Relaxed structures from a DFT study of the gas-phase reaction Mo(MeCp)(CO)2(NO) + Si(OH)(NH2)3 → Mo(OSi(NH2)3)(CO)2(NO) + MeCpH; second reactant: a molecular model of a silanol on nitride, surface modeled: silicon nitride, MeCpH: 1-methylcyclopentadiene

They can include metastable forms and fragments. Learned potentials proposed many of the starting structures.

A free molecule (2 C, 6 H, 1 Mo, 4 N, 4 O and 1 Si atoms, singlet), relaxed in ωB97X-D3(BJ):
18
pbc="F F F"
Mo 0.173 -1.075 0.952
C -1.369 -2.247 0.703
O -2.28 -2.933 0.547
C 1.348 -2.712 1.133
O 1.987 -3.648 1.269
N -0.778 0.923 0.414
H -0.607 1.636 1.115
H -1.77 0.933 0.213
Si 0.345 1.004 -0.996
N 1.332 2.383 -1.005
H 2.301 2.336 -0.736
H 1.066 3.267 -1.403
N -0.673 1.056 -2.369
H -0.254 1.25 -3.266
H -1.425 0.39 -2.472
O 1.192 -0.319 -0.636
N -0.201 -1.14 2.691
O -0.387 -1.105 3.847

The reactants' complex (8 C, 14 H, 1 Mo, 4 N, 4 O and 1 Si atoms, singlet), relaxed in ωB97X-D3(BJ):
32
pbc="F F F"
Mo -1.719 0.394 -0.809
C 1.335 1.988 -0.879
H 1.575 1.616 -1.886
H 1.747 1.287 -0.139
H 1.837 2.96 -0.75
C -0.148 2.151 -0.699
C -1.102 2.459 -1.72
H -0.878 2.594 -2.778
C -2.384 2.618 -1.102
H -3.313 2.875 -1.61
C -2.227 2.408 0.293
H -3.016 2.458 1.042
C -0.85 2.114 0.541
H -0.397 1.915 1.513
C -3.027 -0.246 -2.178
O -3.795 -0.588 -2.956
C -0.331 -0.759 -1.656
O 0.502 -1.365 -2.156
N -2.218 -0.887 0.339
O -2.537 -1.692 1.123
N 2.618 -2.026 2.875
H 3.261 -2.793 2.99
H 2.228 -1.723 3.753
Si 1.713 -1.846 1.434
N 0.521 -2.97 0.92
H 0.79 -3.865 0.543
H -0.382 -3.01 1.369
N 2.869 -1.874 0.177
H 3.769 -1.439 0.292
H 2.591 -1.951 -0.788
O 0.868 -0.453 1.738
H 0.098 -0.349 1.164
